Relaxed point defects in La2Si3O9 (P63/m)

Each is one defect in a periodic cell, named by the atoms that it adds and removes. Nearby atoms may have rearranged, and its site needn't be the most stable one. Unless it was free, the lattice is the bulk crystal's, which may come from another functional.

One interstitial Cu atom (CuLa12O54Si18, net moment 1 μB), relaxed in r2SCAN with the lattice free:
85
Lattice="0.0257 0.0098 10.2191 0.0254 11.6201 0.0116 -10.0454 5.7882 -0.0188" pbc="T T T"
La -9.427 13.437 -0.01
La -3.749 13.033 0.054
O -4.478 3.505 1.108
O -0.833 5.991 1.109
O -4.836 7.894 1.081
O -1.74 1.942 1.25
O -7.542 6.286 1.211
O -0.823 9.204 1.211
O -8.65 9.587 1.262
O -4.008 10.894 1.294
O -7.482 14.291 1.258
O -6.36 10.123 2.333
O -8.178 12.018 2.254
O -5.624 12.648 2.255
Si -4.067 4.19 2.501
O -2.466 4.574 2.54
O -4.905 5.626 2.509
Si -1.644 6.02 2.494
Si -4.428 7.2 2.468
O -2.767 7.225 2.46
Si -7.994 10.393 2.48
Si -5.046 11.107 2.495
Si -7.13 13.288 2.455
Si -1.187 1.295 2.623
Si -8.38 6.159 2.585
O -9.604 7.239 2.648
Si -0.536 9.98 2.599
O -1.487 11.311 2.705
O -9.027 16.286 2.696
O -4.569 3.377 3.795
O -0.704 6.019 3.797
O -4.877 8.008 3.79
O -1.793 2.011 3.942
O -7.458 6.349 3.908
O -0.863 9.07 3.897
O -8.418 9.862 3.934
O -7.398 13.886 3.921
O -4.383 11.064 3.955
La -6.534 4.305 4.942
La -0.674 3.912 5.043
La -3.053 9.221 4.986
Cu -3.927 6.138 5.225
La -6.949 8.334 5.152
La -3.76 13.113 5.206
La -9.505 13.404 5.157
O -9.155 8.266 6.229
O -8.454 15.354 6.223
O -5.648 6.362 6.276
O -1.647 7.651 6.343
O -2.577 11.209 6.262
O -2.714 3.365 6.363
O -5.074 9.372 6.354
O -9.446 11.296 6.362
O -5.649 14.168 6.386
O -7.251 10.174 7.43
O -5.215 11.854 7.397
O -8.567 6.027 7.488
O -7.68 12.785 7.496
O -0.977 1.184 7.598
Si -9.448 7.407 7.57
O -0.551 10.212 7.647
Si -5.592 10.258 7.589
Si -8.438 11.306 7.609
Si -1.713 11.36 7.623
Si -6.102 13.249 7.621
Si -8.967 16.067 7.584
Si -2.086 7.005 7.749
Si -2.964 4.094 7.772
Si -5.007 6.292 7.771
O -1.902 5.368 7.884
O -4.464 4.748 8.026
O -3.709 7.283 8.009
O -6.095 6.517 8.918
O -9.106 8.222 8.926
O -8.361 15.383 8.918
O -2.614 3.146 9.018
O -1.392 7.747 8.992
O -5.243 9.689 9.045
O -2.619 11.224 8.956
O -9.122 11.276 9.055
O -5.729 13.819 9.072
La -0.602 3.852 10.199
La -6.413 4.386 10.154
La -6.955 8.337 10.208
La -3.037 9.16 10.169

One O vacancy (La12O53Si18), relaxed in r2SCAN:
83
Lattice="0 0 10.1606 10.1789 5.8768 0 -10.1789 5.8768 0" pbc="T T T"
La 6.296 4.098 0.021
La 0.407 4.274 0.018
La -0.341 8.149 0.014
La 3.551 9.32 0.074
O -0.835 2.556 1.215
O 2.414 3.465 1.194
O -4.231 3.585 1.204
O -7.593 5.358 1.203
O -0.891 5.992 1.201
O 6.004 6.253 1.187
O 1.804 7.962 1.194
O -4.92 8.059 1.197
O -1.751 9.81 1.198
O 1.039 1.132 2.54
Si -0.5 1.702 2.54
Si 2.817 4.24 2.54
Si -3.859 4.457 2.54
O 4.384 4.744 2.54
Si -8.483 5.497 2.54
O 1.911 5.635 2.54
O -4.879 5.775 2.54
Si -1.835 5.89 2.54
Si 5.145 6.221 2.54
O 8.704 6.252 2.54
Si 2.283 7.234 2.54
Si -4.376 7.336 2.54
O -2.739 7.294 2.54
O 3.946 7.365 2.54
O 0.441 10.318 2.54
Si -1.196 10.509 2.54
O -0.835 2.556 3.866
O 2.414 3.465 3.886
O -4.231 3.585 3.876
O -7.593 5.358 3.878
O -0.891 5.992 3.879
O 6.004 6.253 3.894
O 1.804 7.962 3.887
O -4.92 8.059 3.883
O -1.751 9.81 3.882
La 3.551 9.32 5.006
La -2.892 2.076 5.141
La 6.296 4.098 5.059
La 0.407 4.274 5.063
La -6.898 7.394 5.112
La -0.341 8.149 5.066
O 1.271 2.281 6.272
O 4.266 3.421 6.281
O -1.627 3.878 6.291
O -5.962 5.368 6.277
O 7.577 5.784 6.278
O 0.799 6.378 6.276
O 5.096 7.902 6.275
O -2.518 8.372 6.276
O 1.398 9.489 6.259
O -0.817 1.249 7.62
Si 0.801 1.532 7.62
Si 3.907 4.23 7.62
O -3.838 4.429 7.62
Si -2.204 4.589 7.62
O 2.352 4.772 7.62
Si -5.069 5.51 7.62
O 4.874 5.574 7.62
Si 8.466 5.736 7.62
O -8.633 5.935 7.62
O -1.89 6.195 7.62
Si 1.676 6.287 7.62
O -4.395 7.007 7.62
Si 4.572 7.192 7.62
O 2.93 7.342 7.62
Si -2.84 7.532 7.62
Si 0.996 10.26 7.62
O -0.656 10.36 7.62
O -1.627 3.878 8.95
O 1.271 2.281 8.969
O 4.266 3.421 8.96
O -5.962 5.368 8.964
O 7.577 5.784 8.963
O 0.799 6.378 8.964
O 5.096 7.902 8.966
O -2.518 8.372 8.965
O 1.398 9.489 8.982
La -2.892 2.076 10.1
La -6.898 7.394 10.129
